Relaxed structures from a DFT study of interstitial H near the interface of amorphous ZrO2 on amorphous Al2O3

They can include metastable forms and reference structures, such as a clean host or a free molecule. Learned potentials proposed many of the starting structures, and made any amorphous part.

A periodic cell (Al52HO158Zr40, charge +1), relaxed in r2SCAN:
251
Lattice="11 0 0 0 11 0 0 0 23.5601" pbc="T T T"
O 0.682 4.51 0.139
Zr 10.997 6.565 0.149
Al 3.255 7.132 0.103
Zr 4.604 2.247 0.438
Zr 1.104 9.466 0.388
O 9.588 3.096 0.524
O 7.059 7.259 0.508
O 2.301 0.15 0.587
O 3.703 5.407 0.561
Zr 8.124 1.771 0.825
O 10.087 8.296 1.036
Zr 8.027 8.918 1.064
Zr 4.471 9.972 1.072
O 1.641 7.546 1.289
O 4.358 7.768 1.432
O 8.59 10.925 1.442
O 7.422 4.989 1.589
O 0.827 1.935 1.66
O 6.304 9.813 1.776
Zr 5.34 5.786 1.875
O 4.333 1.06 2.007
O 4.993 3.661 2.007
O 10.202 5.87 2.109
Zr 10.995 3.801 2.151
O 0.749 9.812 2.396
O 6.961 1.604 2.602
O 3.322 9.86 2.747
Zr 2.079 0.599 2.763
Zr 10.633 8.051 3.045
O 1.623 4.315 3.051
O 8.497 8.919 3.113
Zr 2.961 7.919 3.279
Zr 8.291 5.342 3.383
O 3.932 6.136 3.38
O 6.638 6.695 3.382
Zr 7.433 10.768 3.469
Zr 5.191 2.374 3.591
O 9.495 3.607 3.571
O 1.231 7.057 3.937
O 3.294 1.609 4.113
O 9.089 0.751 4.173
O 6.948 3.921 4.215
O 9.39 6.951 4.396
O 0.982 0.763 4.461
O 6.033 9.549 4.451
Zr 2.665 4.967 4.59
O 4.414 3.9 4.707
Zr 7.455 7.933 4.87
Zr 8.363 2.507 5.014
O 10.89 8.97 4.957
O 6.498 1.438 5.161
O 3.422 8.345 5.21
Zr 10.411 10.847 5.493
O 1.793 3.401 5.644
O 8.439 9.712 5.61
O 7.53 5.977 5.714
Zr 2.356 1.427 5.967
Zr 5.848 4.739 5.984
Zr 10.923 7.146 6.037
Zr 4.785 9.46 6.136
O 1.623 5.912 6.156
O 4.172 0.43 6.275
O 10.037 1.964 6.271
O 10.209 5.177 6.297
O 4.194 5.906 6.449
O 7.716 3.464 6.716
O 6.513 8.314 6.662
O 1.326 10.875 6.755
O 4.864 3.274 7.206
Zr 0.758 4.152 7.229
Zr 5.777 1.44 7.421
O 1.12 8.099 7.423
Zr 8.507 5.263 7.542
O 9.94 10.454 7.548
Zr 2.919 6.918 7.613
O 9.387 7.338 7.642
Zr 7.832 9.698 7.563
O 7.799 0.812 7.658
O 1.587 2.345 7.918
O 5.84 10.368 7.909
O 6.443 5.314 7.992
O 3.77 8.755 7.984
Zr 9.564 1.629 8.241
O 10.026 3.745 8.431
Zr 0.756 9.88 8.4
O 1.549 5.525 8.559
O 3.997 1.016 8.863
Zr 5.109 4.255 9.042
O 6.19 2.454 9.216
O 0.011 0.742 9.501
O 4.07 6.121 9.458
O 8.429 9.291 9.487
Zr 4.367 10.07 9.519
O 8.641 5.599 9.581
Zr 2.299 1.817 9.769
O 3.215 3.683 9.78
O 2.212 10.421 9.824
Zr 9.518 7.465 9.9
O 0.102 8.743 10.014
O 8.934 2.185 10.124
O 5.815 8.489 10.171
Zr 2.108 5.361 10.507
O 2.284 7.441 10.507
Zr 9.615 4.048 10.618
O 5.909 10.982 10.63
O 0.818 3.729 10.656
Zr 5.711 1.91 11.119
O 5.62 4.068 11.082
O 10.717 6.089 11.104
Zr 4.484 7.313 11.129
Zr 7.32 9.613 11.174
Zr 10.215 0.839 11.432
O 3.784 1.637 11.445
Zr 1.648 9.118 11.473
O 3.764 9.21 11.453
O 8.5 7.844 11.598
O 1.347 1.448 11.718
O 8.263 0.333 11.946
O 8.274 4.461 12.156
O 6.188 6.577 12.237
O 10.193 2.679 12.286
Al 6.549 4.846 12.295
O 3.241 5.882 12.256
O 10.991 10.129 12.279
Al 0.891 3.157 12.375
Al 2.807 1.236 12.888
Al 10.739 6.236 12.877
O 6.526 2.1 12.966
Al 7.591 7.356 13.117
O 0.672 4.766 13.232
O 1.005 7.525 13.191
O 7.008 9.106 13.154
O 2.179 10.506 13.35
Al 8.157 1.305 13.537
O 2.196 2.853 13.58
O 9.107 6.303 13.706
O 4.294 0.653 13.832
Al 2.912 6.496 13.89
O 9.826 0.656 13.951
H 0.724 8.147 13.96
O 6.642 4.62 14.058
O 3.59 8.168 14.119
Al 0.383 10.646 14.054
Al 8.422 4.529 14.153
Al 5.667 1.531 14.431
Al 3.615 10.018 14.416
O 8.676 2.799 14.465
O 4.459 5.879 14.703
O 7.062 0.448 14.754
Al 6.891 9.671 14.824
Al 1.516 4.042 14.867
O 6.826 7.369 14.922
O 0.283 9.198 15.039
Al 10.218 2.068 15.143
O 0.824 1.1 15.185
Al 4.96 7.572 15.212
Al 5.451 4.609 15.344
O 1.995 5.775 15.267
O 5.218 9.488 15.425
O 10.829 3.789 15.522
O 5.248 2.819 15.589
O 8.297 9.206 15.83
O 3.085 10.767 15.947
O 8.418 5.197 15.984
Al 8.226 7.291 16.11
O 2.388 3.149 16.188
Al 2.201 1.292 16.256
O 9.987 7.064 16.402
O 9.54 1.234 16.558
Al 10.222 5.155 16.628
Al 0.107 8.437 16.589
Al 9.091 10.498 16.709
O 4.343 7.389 16.858
Al 2.23 6.208 17.017
O 5.848 4.916 17.09
Al 4.336 10.286 17.192
O 1.629 7.873 17.346
Al 5.47 2.398 17.364
O 5.275 0.725 17.462
Al 7.628 4.673 17.541
O 0.695 5.456 17.549
O 7.198 2.871 17.6
O 10.414 9.787 17.629
O 7.361 7.169 17.688
Al 8.478 1.73 17.835
O 7.956 0.033 17.952
O 2.482 1.517 17.959
Al 2.513 3.359 17.984
Al 5.614 7.623 18.023
O 9.532 4.348 18.122
O 3.175 5.162 18.091
O 5.529 9.348 18.223
O 2.96 10.051 18.398
O 4.377 3.156 18.609
Al 4.883 4.976 18.661
Al 2.119 8.63 18.867
Al 6.824 10.231 19.001
O 1.129 3.517 19.148
Al 0.127 5.027 19.239
O 7.578 5.123 19.282
Al 10.673 10.379 19.349
O 9.129 2.08 19.39
O 5.292 6.588 19.382
Al 2.664 0.482 19.465
Al 7.978 6.948 19.487
O 0.832 0.612 19.737
O 9.705 6.836 19.659
O 7.621 8.825 19.738
O 0.613 8.959 19.747
Al 8.774 3.86 19.826
O 1.103 6.233 20.162
O 3.003 7.924 20.19
O 6.656 0.437 20.338
Al 0.958 2.28 20.401
O 2.711 1.98 20.494
O 5.303 4.428 20.469
O 9.425 10.761 20.526
Al 3.928 3.207 20.606
Al 10.98 7.547 20.582
Al 8.236 1.28 20.752
O 10.226 4.261 20.757
O 3.72 10.62 20.772
Al 2.658 6.309 21.02
O 7.795 3.046 21.092
Al 5.673 6.072 21.204
O 7.239 6.927 21.217
O 2.936 4.523 21.356
Al 3.93 8.866 21.407
Al 5.226 0.285 21.485
Al 7.209 8.663 21.453
O 5.013 2.225 21.631
O 5.629 9.353 21.723
Al 6.331 3.456 21.877
O 4.284 6.95 21.953
O 0.398 2.403 22.099
O 0.037 8.077 22.279
Al 9.529 10.592 22.28
O 8.479 0.986 22.497
Al 10.304 3.851 22.561
O 6.311 5.061 22.634
O 8.385 9.284 22.599
O 1.912 6.355 22.669
O 9.369 5.505 22.947
O 0.053 10.946 23.049
Al 2.448 4.544 23.128
O 3.079 8.922 23.062
O 5.07 0.343 23.253
O 2.72 2.772 23.447
Al 1.236 1.525 23.488
O 6.559 2.676 23.52
Al 7.701 5.716 23.514

A periodic cell (Al52HO158Zr40, charge -1), relaxed in r2SCAN:
251
Lattice="11 0 0 0 11 0 0 0 23.5601" pbc="T T T"
O 0.698 4.492 0.143
Al 3.291 7.116 0.085
Zr 0.017 6.541 0.169
Zr 4.626 2.245 0.425
Zr 1.107 9.449 0.382
O 9.599 3.08 0.519
O 7.078 7.241 0.515
O 2.305 0.138 0.571
O 3.722 5.391 0.563
Zr 8.125 1.764 0.803
Zr 4.481 9.971 1.042
O 10.089 8.273 1.06
Zr 8.038 8.905 1.066
O 1.654 7.537 1.29
O 4.377 7.754 1.422
O 8.594 10.92 1.426
O 7.433 4.977 1.598
O 0.843 1.927 1.662
O 6.308 9.802 1.765
Zr 5.353 5.777 1.882
O 4.33 1.062 1.993
O 5.004 3.657 2.002
O 10.215 5.847 2.122
Zr 10.996 3.79 2.161
O 0.762 9.798 2.394
O 6.95 1.601 2.568
O 3.332 9.856 2.707
Zr 2.087 0.587 2.761
O 1.613 4.31 3.072
Zr 10.646 8.037 3.061
O 8.498 8.928 3.12
Zr 2.971 7.915 3.248
Zr 8.286 5.333 3.407
O 3.939 6.131 3.381
O 6.644 6.698 3.375
Zr 7.42 10.778 3.456
Zr 5.186 2.376 3.593
O 9.489 3.591 3.578
O 1.254 7.038 3.929
O 3.302 1.584 4.119
O 9.081 0.731 4.183
O 6.935 3.912 4.216
O 9.394 6.95 4.397
O 0.98 0.747 4.459
O 6.051 9.559 4.458
Zr 2.65 4.996 4.613
O 4.396 3.906 4.7
Zr 7.462 7.945 4.874
Zr 8.353 2.492 5.024
O 10.91 8.96 4.961
O 6.497 1.416 5.119
O 3.434 8.4 5.146
Zr 10.409 10.833 5.518
O 1.805 3.402 5.648
O 8.468 9.679 5.638
O 7.527 5.97 5.688
Zr 2.338 1.412 5.976
Zr 5.814 4.765 5.986
Zr 10.914 7.153 6.072
Zr 4.775 9.455 6.15
O 1.612 5.925 6.185
O 4.152 0.426 6.304
O 10.038 1.957 6.272
O 10.207 5.177 6.29
O 4.164 5.926 6.467
O 7.724 3.459 6.713
O 6.508 8.311 6.662
O 1.298 10.861 6.763
O 4.878 3.273 7.196
Zr 0.752 4.138 7.234
Zr 5.755 1.432 7.47
Zr 8.499 5.255 7.526
O 1.111 8.102 7.455
O 7.786 0.82 7.643
O 9.38 7.337 7.632
Zr 7.819 9.705 7.58
O 9.926 10.466 7.577
Zr 2.882 6.919 7.716
O 1.586 2.326 7.913
O 5.833 10.363 7.929
O 6.434 5.322 7.958
O 3.769 8.76 7.966
Zr 9.559 1.628 8.254
O 10.016 3.752 8.428
Zr 0.75 9.892 8.458
O 1.55 5.466 8.564
O 4.029 1.042 8.907
Zr 5.118 4.255 9.044
O 6.204 2.454 9.234
O 0.006 0.759 9.517
O 4.123 6.086 9.466
O 8.391 9.297 9.497
Zr 4.321 10.07 9.545
O 8.583 5.611 9.552
Zr 2.244 1.802 9.8
O 3.244 3.658 9.761
O 2.201 10.475 9.79
Zr 9.468 7.46 9.91
O 0.07 8.713 10.032
O 8.931 2.186 10.117
O 5.787 8.521 10.189
O 2.317 7.431 10.283
Zr 2.158 5.347 10.516
O 0.871 3.705 10.624
Zr 9.601 4.083 10.618
O 5.846 10.979 10.687
Zr 5.605 1.915 11.116
O 5.587 4.072 11.086
O 10.646 6.056 11.074
Zr 4.473 7.323 11.146
Zr 7.293 9.634 11.211
O 3.666 9.186 11.436
Zr 10.165 0.895 11.471
O 3.688 1.608 11.469
O 8.476 7.865 11.605
Zr 1.551 8.973 11.581
O 1.276 1.441 11.769
O 8.196 0.373 11.936
O 8.231 4.475 12.117
O 10.183 2.803 12.236
O 3.267 5.909 12.216
O 6.192 6.594 12.224
Al 6.519 4.859 12.294
O 10.921 10.121 12.264
Al 0.9 3.19 12.363
Al 2.724 1.206 12.932
Al 10.794 6.278 12.852
O 1.159 7.448 12.936
O 6.435 2.115 12.951
Al 7.587 7.362 13.14
O 0.729 4.802 13.189
O 7.009 9.121 13.194
O 2.084 10.454 13.4
Al 8.09 1.369 13.522
O 2.22 2.886 13.553
O 9.135 6.304 13.663
O 4.223 0.62 13.84
O 9.843 0.845 13.765
Al 2.757 6.604 13.833
O 6.63 4.632 14.05
O 3.687 8.169 14.001
Al 0.272 10.692 14.037
Al 8.415 4.577 14.152
Al 5.596 1.517 14.421
Al 3.546 9.973 14.443
O 8.629 2.845 14.451
O 7.026 0.476 14.723
O 4.408 5.861 14.66
Al 1.542 4.062 14.851
O 6.823 7.309 14.906
Al 6.85 9.708 14.873
O 0.84 1.179 15.093
Al 10.212 2.136 15.085
Al 4.96 7.523 15.158
H 1.447 8.308 15.245
Al 5.414 4.615 15.316
O 1.995 5.772 15.261
O 10.533 9.745 15.3
O 5.172 9.493 15.446
O 10.825 3.84 15.457
O 5.216 2.82 15.568
O 8.434 5.211 15.969
O 8.13 9.184 15.954
O 3.041 10.762 15.971
Al 8.238 7.343 16.125
Al 2.165 1.297 16.248
O 2.375 3.147 16.18
O 10.022 7.103 16.336
Al 0.286 8.467 16.383
O 9.587 1.229 16.468
Al 10.24 5.215 16.59
Al 9.348 10.386 16.561
O 4.365 7.362 16.823
Al 2.234 6.234 17.015
O 5.853 4.876 17.072
Al 4.341 10.276 17.183
Al 5.495 2.401 17.337
O 5.285 0.725 17.417
O 7.237 2.84 17.55
Al 7.647 4.661 17.512
O 0.715 5.42 17.53
O 1.607 7.807 17.536
O 7.367 7.116 17.696
O 10.512 9.727 17.738
Al 8.509 1.65 17.752
O 8.077 10.962 17.882
O 2.462 1.523 17.956
Al 2.504 3.37 17.967
Al 5.623 7.613 17.997
O 9.552 4.38 18.105
O 3.186 5.15 18.076
O 5.555 9.339 18.212
O 2.981 10.048 18.425
O 4.394 3.14 18.604
Al 4.891 4.967 18.637
Al 2.104 8.652 18.941
Al 6.914 10.204 18.913
O 1.143 3.526 19.159
Al 0.124 5.036 19.216
O 9.128 2.059 19.326
O 7.583 5.092 19.271
O 5.293 6.578 19.367
Al 10.691 10.358 19.374
Al 2.663 0.486 19.463
Al 7.999 6.922 19.472
O 9.725 6.81 19.683
O 7.66 8.804 19.72
O 0.839 0.618 19.761
Al 8.789 3.824 19.778
O 0.66 8.998 19.92
O 1.105 6.209 20.192
O 3.026 7.912 20.223
O 6.681 0.399 20.283
Al 0.969 2.284 20.4
O 2.724 1.979 20.497
O 5.319 4.421 20.461
O 9.436 10.768 20.543
Al 3.951 3.196 20.577
Al 10.993 7.534 20.607
Al 8.251 1.258 20.702
O 10.225 4.223 20.749
O 3.733 10.619 20.787
Al 2.672 6.295 21.018
O 7.808 3.017 21.055
Al 5.691 6.065 21.185
O 7.251 6.923 21.202
O 2.964 4.511 21.358
Al 7.231 8.662 21.424
Al 3.95 8.868 21.409
Al 5.261 0.274 21.453
O 5.041 2.209 21.601
O 5.651 9.345 21.73
Al 6.352 3.449 21.842
O 4.314 6.935 21.968
O 0.415 2.393 22.107
O 0.038 8.039 22.323
Al 9.519 10.598 22.289
O 8.453 0.982 22.479
Al 10.313 3.838 22.55
O 6.342 5.05 22.613
O 8.394 9.27 22.598
O 1.936 6.338 22.677
O 9.384 5.487 22.955
Al 2.466 4.532 23.123
O 3.096 8.912 23.064
O 0.039 10.935 23.073
O 5.1 0.346 23.236
O 2.738 2.761 23.447
Al 1.248 1.517 23.488
O 6.571 2.688 23.501
Al 7.715 5.697 23.518

A periodic cell (Al52HO158Zr40, net moment 1 μB), relaxed in r2SCAN:
251
Lattice="11 0 0 0 11 0 0 0 23.5601" pbc="T T T"
O 0.704 4.494 0.137
Al 3.283 7.12 0.082
Zr 0.021 6.544 0.161
Zr 4.625 2.239 0.422
Zr 1.114 9.45 0.381
O 9.607 3.079 0.516
O 7.082 7.235 0.513
O 2.313 0.136 0.573
O 3.725 5.394 0.552
Zr 8.129 1.77 0.817
Zr 4.485 9.967 1.043
O 10.098 8.274 1.054
Zr 8.039 8.898 1.071
O 1.666 7.535 1.273
O 4.379 7.757 1.414
O 8.6 10.919 1.423
O 7.44 4.968 1.593
O 0.851 1.925 1.662
O 6.314 9.8 1.766
Zr 5.355 5.774 1.873
O 4.343 1.057 1.992
O 5.006 3.653 1.998
O 10.221 5.848 2.115
Zr 0.006 3.789 2.157
O 0.772 9.791 2.395
O 6.965 1.599 2.587
O 3.342 9.855 2.715
Zr 2.093 0.583 2.764
O 1.624 4.305 3.066
Zr 10.653 8.033 3.059
O 8.505 8.924 3.122
Zr 2.979 7.913 3.25
Zr 8.294 5.328 3.399
O 3.946 6.128 3.372
O 6.654 6.69 3.374
Zr 7.43 10.769 3.457
Zr 5.192 2.373 3.589
O 9.499 3.585 3.574
O 1.262 7.036 3.914
O 3.307 1.585 4.117
O 9.085 0.72 4.2
O 6.95 3.909 4.217
O 9.4 6.944 4.397
O 0.993 0.736 4.468
O 6.06 9.555 4.463
Zr 2.662 4.988 4.603
O 4.41 3.902 4.694
Zr 7.467 7.935 4.877
Zr 8.367 2.49 5.026
O 10.92 8.952 4.964
O 6.5 1.424 5.142
O 3.439 8.376 5.162
Zr 10.423 10.823 5.524
O 1.815 3.396 5.646
O 8.483 9.658 5.648
O 7.531 5.968 5.703
Zr 2.354 1.409 5.976
Zr 5.83 4.749 5.98
Zr 10.907 7.145 6.072
Zr 4.783 9.446 6.149
O 1.607 5.918 6.169
O 4.169 0.417 6.29
O 10.053 1.958 6.279
O 10.2 5.168 6.294
O 4.17 5.91 6.446
O 7.722 3.451 6.717
O 6.512 8.305 6.667
O 1.321 10.858 6.778
O 4.873 3.259 7.189
Zr 0.75 4.129 7.22
Zr 5.776 1.422 7.432
Zr 8.501 5.246 7.54
O 1.112 8.09 7.456
O 7.806 0.806 7.639
O 9.385 7.327 7.647
Zr 7.83 9.692 7.582
O 9.947 10.454 7.583
Zr 2.893 6.907 7.673
O 1.588 2.327 7.918
O 5.841 10.362 7.928
O 6.436 5.306 7.971
O 3.769 8.751 7.974
Zr 9.574 1.616 8.255
O 10.021 3.741 8.433
Zr 0.77 9.875 8.457
O 1.552 5.466 8.553
O 4.005 1.017 8.886
Zr 5.111 4.23 9.03
O 6.196 2.43 9.22
O 4.105 6.078 9.429
O 0.028 0.749 9.526
O 8.416 9.294 9.501
Zr 4.336 10.063 9.542
O 8.61 5.598 9.572
Zr 2.266 1.788 9.79
O 3.234 3.653 9.777
O 2.213 10.433 9.837
Zr 9.492 7.456 9.916
O 8.946 2.175 10.126
O 0.085 8.722 10.051
O 5.81 8.508 10.163
O 2.311 7.425 10.332
Zr 2.141 5.344 10.501
O 0.848 3.712 10.641
Zr 9.62 4.062 10.62
O 5.861 10.971 10.683
Zr 5.647 1.909 11.116
O 5.617 4.067 11.069
O 10.682 6.07 11.092
Zr 4.501 7.292 11.093
Zr 7.308 9.625 11.199
Zr 10.196 0.863 11.467
O 3.728 1.606 11.461
O 3.713 9.149 11.467
O 8.487 7.857 11.608
Zr 1.594 8.986 11.572
O 1.306 1.439 11.769
O 8.227 0.355 11.942
O 8.266 4.474 12.14
O 3.287 5.901 12.207
O 6.2 6.585 12.214
O 10.194 2.748 12.263
Al 6.545 4.851 12.282
O 10.956 10.111 12.302
Al 0.906 3.178 12.371
Al 2.76 1.225 12.922
Al 10.799 6.274 12.869
O 6.479 2.121 12.951
O 1.165 7.454 13.032
Al 7.585 7.36 13.134
O 0.714 4.786 13.213
O 6.998 9.113 13.18
O 2.124 10.466 13.403
Al 8.122 1.358 13.523
O 2.245 2.899 13.548
O 9.141 6.318 13.689
O 4.256 0.643 13.845
O 9.837 0.778 13.839
Al 2.821 6.557 13.822
O 6.646 4.641 14.043
Al 8.429 4.569 14.144
O 3.592 8.181 14.127
Al 0.324 10.704 14.052
Al 5.632 1.536 14.423
Al 3.593 10.005 14.432
O 8.657 2.838 14.462
O 7.048 0.478 14.726
O 4.428 5.879 14.663
H 0.916 7.902 14.844
Al 6.873 9.71 14.85
Al 1.549 4.059 14.852
O 6.806 7.32 14.913
O 0.867 1.204 15.081
Al 10.229 2.13 15.099
Al 4.946 7.548 15.192
Al 5.437 4.629 15.31
O 2.01 5.783 15.258
O 5.201 9.495 15.439
O 10.761 9.707 15.397
O 10.844 3.834 15.489
O 5.235 2.842 15.556
O 8.22 9.183 15.86
O 8.435 5.204 15.972
O 3.041 10.748 15.959
Al 8.207 7.323 16.112
Al 2.193 1.305 16.238
O 2.401 3.159 16.18
O 9.974 7.082 16.406
O 9.633 1.223 16.502
Al 10.241 5.186 16.611
Al 0.103 8.446 16.619
Al 9.338 10.414 16.558
O 4.345 7.37 16.854
Al 2.262 6.232 17.002
O 5.861 4.886 17.07
Al 4.35 10.289 17.174
Al 5.499 2.416 17.323
O 5.273 0.745 17.371
O 1.643 7.897 17.363
O 7.245 2.838 17.541
Al 7.649 4.645 17.509
O 0.717 5.486 17.537
O 7.357 7.153 17.691
Al 8.511 1.651 17.758
O 10.384 9.677 17.806
O 8.041 10.967 17.836
O 2.47 1.518 17.947
Al 2.528 3.363 17.971
Al 5.619 7.629 18.017
O 9.573 4.358 18.108
O 3.192 5.161 18.081
O 5.56 9.358 18.209
O 2.99 10.054 18.406
O 4.399 3.147 18.593
Al 4.902 4.971 18.641
Al 2.135 8.643 18.888
Al 6.925 10.205 18.922
O 1.149 3.528 19.137
Al 0.137 5.037 19.218
O 9.125 2.049 19.333
O 7.602 5.098 19.254
O 5.307 6.578 19.372
Al 10.688 10.353 19.417
Al 2.67 0.485 19.458
Al 8.008 6.929 19.466
O 9.739 6.816 19.664
O 7.674 8.81 19.722
O 0.842 0.614 19.75
Al 8.801 3.825 19.781
O 0.683 8.971 19.857
O 1.126 6.22 20.165
O 3.05 7.903 20.172
O 6.688 0.407 20.276
Al 0.973 2.29 20.391
O 2.728 1.984 20.48
O 5.331 4.42 20.455
Al 3.96 3.196 20.58
Al 0.007 7.531 20.601
O 9.437 10.766 20.568
Al 8.251 1.264 20.72
O 10.243 4.226 20.742
O 3.735 10.618 20.772
Al 2.689 6.294 21.007
O 7.821 3.029 21.063
Al 5.7 6.064 21.188
O 7.261 6.921 21.193
O 2.97 4.511 21.347
Al 5.263 0.269 21.448
Al 7.237 8.659 21.427
Al 3.953 8.863 21.392
O 5.049 2.207 21.596
O 5.654 9.344 21.706
Al 6.359 3.447 21.85
O 4.312 6.938 21.95
O 0.42 2.391 22.098
O 0.044 8.049 22.304
Al 9.511 10.604 22.319
O 8.445 0.987 22.49
Al 10.321 3.837 22.55
O 6.345 5.051 22.613
O 8.391 9.27 22.605
O 1.936 6.338 22.659
O 9.391 5.486 22.945
O 3.097 8.912 23.046
Al 2.47 4.532 23.115
O 0.044 10.94 23.076
O 5.098 0.338 23.229
O 2.741 2.76 23.437
Al 1.252 1.515 23.488
O 6.572 2.684 23.506
Al 7.724 5.692 23.518
